Relaxed surfaces of CdTl2Te4 (I-4)

Miller indices refer to the conventional cell with roughly a = 6.3 Å, c = 12.7 Å. A slab's termination, or an adsorbate's site, needn't be the most stable one. Unless it was free, the lattice is the bulk crystal's, which may come from another functional.

A (001) slab (4 Cd, 16 Te and 8 Tl atoms), relaxed in r2SCAN+rVV10:
28
Lattice="8.8921 0 0 0 8.8921 0 0 0 27.1267" pbc="T T F"
Tl 6.669 6.669 6.588
Te 0.195 6.62 8.547
Te 4.251 6.718 8.547
Te 5.293 2.215 8.805
Te 8.045 2.231 8.805
Tl 4.603 4.64 10.406
Cd 8.785 4.574 10.417
Tl 8.735 8.698 10.406
Cd 4.553 8.764 10.417
Te 2.212 0.268 12.013
Te 2.234 4.178 12.013
Te 6.719 4.831 12.318
Te 6.619 8.508 12.318
Tl 6.669 2.223 13.563
Tl 2.223 6.669 13.563
Te 0.385 2.173 14.809
Te 4.061 2.273 14.809
Te 4.714 6.68 15.113
Te 8.624 6.658 15.113
Cd 0.128 0.107 16.71
Tl 4.252 0.157 16.72
Tl 0.194 4.289 16.72
Cd 4.318 4.339 16.71
Te 6.677 0.847 18.321
Te 6.661 3.599 18.321
Te 2.272 4.641 18.58
Te 2.174 8.697 18.58
Tl 2.223 2.223 20.539

A (001) slab (2 Cd, 8 Te and 4 Tl atoms), relaxed in r2SCAN+rVV10 with the first 7 atoms held:
14
Lattice="6.2877 0 0 0 6.2877 0 0 0 25.703" pbc="T T F"
Tl 0 0 10.382
Cd 3.144 3.144 10.382
Te 1.38 1.794 12.14
Te 4.907 4.494 12.14
Tl 3.144 0 13.563
Te 4.937 1.763 14.987
Te 1.35 4.524 14.987
Tl 0 3.144 6.781
Te 4.548 1.432 8.693
Te 1.74 4.855 8.693
Cd 0 0 16.692
Tl 3.144 3.144 16.719
Te 2.134 0.937 18.503
Te 4.154 5.351 18.503

A (110) slab (8 Cd, 32 Te and 16 Tl atoms), relaxed in r2SCAN+rVV10:
56
Lattice="8.8921 0 0 0 12.7267 0 0 0 32.2268" pbc="T T F"
Tl 2.241 1.513 6.561
Te 0.864 11.282 7.118
Te 3.607 11.391 7.095
Te 6.79 8.152 8.746
Te 6.657 1.566 9.086
Te 2.249 8.171 9.3
Tl 0.236 0.043 9.519
Cd 4.259 0.024 9.509
Te 2.266 1.946 9.858
Cd 8.78 6.813 10.011
Tl 4.719 6.901 10
Tl 6.69 3.074 11.522
Te 0.264 4.613 11.618
Te 4.225 4.643 11.594
Te 4.746 10.945 11.654
Te 8.539 10.97 11.697
Tl 2.186 9.662 11.801
Te 6.635 8.058 13.538
Te 2.237 1.815 13.588
Cd 0.009 0.048 13.846
Tl 4.487 0.023 13.869
Cd 4.442 6.298 13.933
Tl 8.857 6.297 13.95
Te 6.703 1.822 14.126
Te 2.23 8.045 14.212
Te 0.276 10.953 16.012
Te 4.742 4.594 16.148
Tl 6.655 9.486 16.069
Te 4.15 10.958 16.079
Tl 2.237 3.122 16.158
Te 8.616 4.59 16.215
Te 6.662 1.681 18.015
Te 2.189 8.185 18.1
Tl 0.036 12.66 18.277
Cd 4.45 12.662 18.294
Tl 4.405 6.387 18.357
Cd 8.883 6.411 18.38
Te 6.656 8.179 18.639
Te 2.257 1.694 18.688
Tl 6.706 3.298 20.425
Te 0.353 4.607 20.53
Te 4.146 4.582 20.573
Te 4.668 11.007 20.632
Te 8.628 10.977 20.609
Tl 2.203 9.437 20.705
Cd 0.112 0.45 22.215
Tl 4.173 0.538 22.227
Te 6.626 8.309 22.369
Cd 4.633 6.387 22.718
Tl 8.656 6.406 22.707
Te 6.644 1.808 22.927
Te 2.235 7.93 23.141
Te 2.102 1.789 23.481
Te 8.028 4.919 25.108
Te 5.285 5.028 25.132
Tl 6.651 7.877 25.666

A (121) slab (4 Cd, 16 Te and 8 Tl atoms), relaxed in r2SCAN+rVV10 with the first 10 atoms held:
28
Lattice="7.7627 0 0 -0.1233 11.8032 0 0 0 25.1856" pbc="T T F"
Te 5.249 5.68 10.55
Cd 2.546 5.051 11.121
Te 3.485 9.983 11.538
Tl 0 1.675 12.494
Te 2.727 2.556 12.451
Te 1.273 7.035 12.691
Tl 6.428 5.888 13.181
Te 0.032 10.731 13.296
Cd 5.093 10.102 13.867
Te 6.154 3.231 14.284
Te 4.017 8.944 7.086
Te 3.175 11.54 7.255
Tl 1.94 6.807 7.999
Te 1.226 3.989 8.773
Cd 0.943 11.247 8.892
Te 0.168 8.728 9.486
Te 7.381 1.733 9.6
Tl 5.104 8.497 9.82
Tl 4.165 0.965 10.082
Te 2.73 3.468 15.178
Tl 2.414 6.431 15.204
Te 5.143 7.469 15.167
Te 3.983 11.763 15.798
Tl 1.424 10.578 15.958
Cd 0.306 2.329 16.102
Te 1.106 8.006 17.152
Tl 5.493 9.778 17.783
Te 0.104 0.354 17.91
